Relaxed structures: Imma BaAg2(121) on P213 CoSi(100)

1 cell of BaAg2(121) on 3 of CoSi(100), with [1-11] along [011]; the film is strained by +4.1% and −2.7% in the plane and −0.7% along its normal. The learned potential PET-MAD placed the film on the substrate, for up to three pairs of terminations. DFT then relaxed up to 6 Å on each side of the interface, with the rest of the substrate held and the rest of the film rigid, and the same atoms of each slab alone.

The interface (16 Ag, 8 Ba, 36 Co and 36 Si atoms), relaxed in r2SCAN+rVV10:
96
Lattice="4.3759 4.3759 0 -8.7518 4.3759 0 0 0 38.4" pbc="T T F"
Si -1.705 2.561 7.598
Si -6.081 6.937 7.598
Si -1.705 6.937 7.598
Co 0.474 1.757 7.664
Co -3.902 6.132 7.664
Co 0.474 6.132 7.664
Si -3.958 3.941 8.241
Si 0.418 3.941 8.241
Si -3.958 8.317 8.241
Co -6.108 4.793 8.474
Co -1.732 4.793 8.474
Co 2.644 4.793 8.474
Si -0.408 1.772 9.74
Si -4.784 6.148 9.74
Si -0.408 6.148 9.74
Co -2.637 2.651 9.753
Co 1.739 2.651 9.753
Co -2.637 7.027 9.753
Co -4.836 3.902 10.634
Co -0.46 3.902 10.634
Si -6.983 4.781 10.554
Si -2.607 4.781 10.554
Si 1.769 4.781 10.554
Co -4.836 8.278 10.634
Co 0.455 1.722 11.886
Si -1.78 2.591 11.927
Co -3.921 6.098 11.886
Co 0.455 6.098 11.886
Si -6.156 6.967 11.927
Si -1.78 6.967 11.927
Si -3.966 3.966 12.741
Si 0.41 3.966 12.741
Si -3.966 8.342 12.741
Co -6.108 4.831 12.787
Co -1.732 4.832 12.787
Co 2.644 4.832 12.787
Si -0.41 1.778 14.109
Co -2.644 2.644 14.063
Co 1.732 2.644 14.063
Si -4.786 6.154 14.109
Si -0.41 6.154 14.109
Co -2.644 7.019 14.063
Si -6.975 4.785 14.923
Si -2.595 4.781 14.926
Si 1.777 4.781 14.924
Co -4.832 3.918 14.97
Co -0.453 3.919 14.979
Co -4.831 8.293 14.972
Co -3.915 6.091 16.247
Co 0.462 6.099 16.242
Co 0.46 1.724 16.254
Si -1.77 2.599 16.298
Si 2.599 2.602 16.313
Si -1.771 6.97 16.303
Si -3.99 3.958 17.122
Co -6.127 4.831 17.142
Co 2.622 4.845 17.136
Si -3.968 8.349 17.114
Si 0.405 3.971 17.15
Co -1.735 4.837 17.165
Co -2.648 2.635 18.405
Co 1.716 2.621 18.427
Co -2.653 6.993 18.41
Si -4.811 6.138 18.538
Si -0.457 1.8 18.591
Si -0.373 6.149 18.552
Co 3.892 3.959 19.202
Si -2.746 4.792 19.246
Co -4.871 3.936 19.297
Co -0.492 3.969 19.333
Si -7.008 4.728 19.317
Si 1.734 4.77 19.322
Ag -1.397 6.074 20.962
Ag 0.446 1.573 21.075
Ba -4.841 7.013 21.666
Ba -2.718 2.863 21.786
Ag 0.597 4.158 21.788
Ag -6.211 4.159 21.945
Ag 2.252 4.77 23.979
Ag -4.716 4.576 24.337
Ba -1.253 5.751 24.456
Ba 0.913 1.806 24.591
Ag -4.434 7.324 24.934
Ag -2.718 2.801 25.407
Ag -6.78 3.792 26.776
Ba 2.68 4.569 27.347
Ag -0.818 3.499 27.418
Ba -3.849 5.257 27.6
Ag -0.422 6.3 27.75
Ag 1.241 1.691 28.375
Ag -2.771 2.677 29.558
Ag -5.37 6.901 30.15
Ag -0.751 0.901 30.349
Ba -6.404 3.683 30.403
Ba 0.192 4.118 30.641
Ag -3.311 5.058 30.855

The strained slab of Imma BaAg2(121) alone (16 Ag and 8 Ba atoms), relaxed in r2SCAN+rVV10:
24
Lattice="4.3759 4.3759 0 -8.7518 4.3759 0 0 0 23.04" pbc="T T F"
Ag -1.761 5.905 6.713
Ba -5.304 6.824 6.965
Ag 0.022 1.287 7.236
Ba -3.049 2.908 7.174
Ag 0.282 4.05 7.422
Ag -6.706 3.892 8.012
Ag 2.402 4.88 9.191
Ag -4.66 4.67 9.776
Ba -1.231 5.733 9.992
Ag -4.271 7.462 10.131
Ba 0.976 2 10.223
Ag -2.673 2.808 10.766
Ag -6.742 3.851 12.2
Ag -0.78 3.558 12.841
Ba 2.718 4.628 12.77
Ba -3.81 5.316 13.024
Ag -0.384 6.359 13.174
Ag 1.28 1.75 13.799
Ag -2.733 2.736 14.982
Ag -5.332 6.96 15.574
Ag -0.712 0.96 15.773
Ba -6.366 3.742 15.826
Ba 0.23 4.177 16.065
Ag -3.273 5.117 16.278
